Relaxed structures from a DFT study of one Pd atom on free-standing monolayer 1H-MoSe2 with two Se vacancies, one in each face and as close as they can be

They can include metastable forms and reference structures, such as a clean host or a free molecule. Learned potentials proposed many of the starting structures, and made any amorphous part.

A slab (Mo27PdSe52), relaxed in r2SCAN+rVV10:
80
Lattice="14.8664 8.5831 0 -14.8664 8.5831 0 0 0 17" pbc="T T F"
Se -1.597 2.768 6.645
Se 1.595 2.768 6.645
Se -4.942 2.876 6.642
Se 4.939 2.876 6.642
Se -6.615 5.748 6.645
Se -3.293 5.712 6.644
Se -0.001 5.708 6.647
Se 3.29 5.712 6.644
Se 6.612 5.748 6.645
Se -9.945 5.765 6.648
Se 9.943 5.765 6.648
Se -11.692 8.617 6.646
Se -8.296 8.613 6.645
Se -4.957 8.607 6.647
Se -1.652 8.601 6.644
Se 1.65 8.601 6.644
Se 4.954 8.607 6.647
Se 8.293 8.613 6.645
Se 11.69 8.617 6.646
Se -6.603 11.472 6.645
Se -3.282 11.496 6.645
Se -0.001 11.486 6.642
Se 3.279 11.496 6.645
Se 6.601 11.472 6.645
Se -1.58 14.436 6.646
Se 1.578 14.436 6.646
Mo -1.47 0.872 8.306
Mo 1.467 0.872 8.306
Mo -6.604 3.836 8.298
Mo -3.281 3.793 8.299
Mo -0.001 3.78 8.303
Mo 3.279 3.793 8.299
Mo 6.602 3.836 8.298
Mo -11.615 6.729 8.305
Mo -8.28 6.706 8.299
Mo -4.949 6.688 8.298
Mo -1.649 6.68 8.298
Mo 1.646 6.68 8.298
Mo 4.947 6.688 8.298
Mo 8.277 6.706 8.299
Mo 11.612 6.729 8.305
Mo -9.963 9.563 8.299
Mo -6.622 9.56 8.298
Mo -3.298 9.573 8.298
Mo -0.001 9.566 8.298
Mo 3.296 9.573 8.298
Mo 6.62 9.56 8.298
Mo 9.96 9.563 8.299
Mo -4.942 12.435 8.299
Mo 4.939 12.435 8.299
Mo -1.626 12.465 8.3
Mo 1.623 12.465 8.3
Mo -0.001 15.494 8.307
Se -4.957 8.607 9.948
Se 4.954 8.607 9.948
Se -1.603 2.766 9.952
Se 1.6 2.766 9.952
Se -4.944 2.878 9.954
Se 4.942 2.878 9.954
Se -6.614 5.749 9.951
Se -3.294 5.714 9.952
Se -0.001 5.713 9.952
Se 3.292 5.714 9.952
Se 6.611 5.749 9.951
Se -9.94 5.762 9.953
Se 9.938 5.762 9.953
Se -11.692 8.624 9.953
Se -8.294 8.614 9.952
Se -1.653 8.601 9.951
Se 1.65 8.6 9.951
Se 8.291 8.614 9.952
Se 11.69 8.624 9.953
Se -6.604 11.471 9.951
Se -3.283 11.493 9.952
Se -0.001 11.482 9.955
Se 3.28 11.493 9.952
Se 6.601 11.471 9.951
Se -1.575 14.431 9.953
Se 1.572 14.431 9.953
Pd -0.001 0.024 10.358
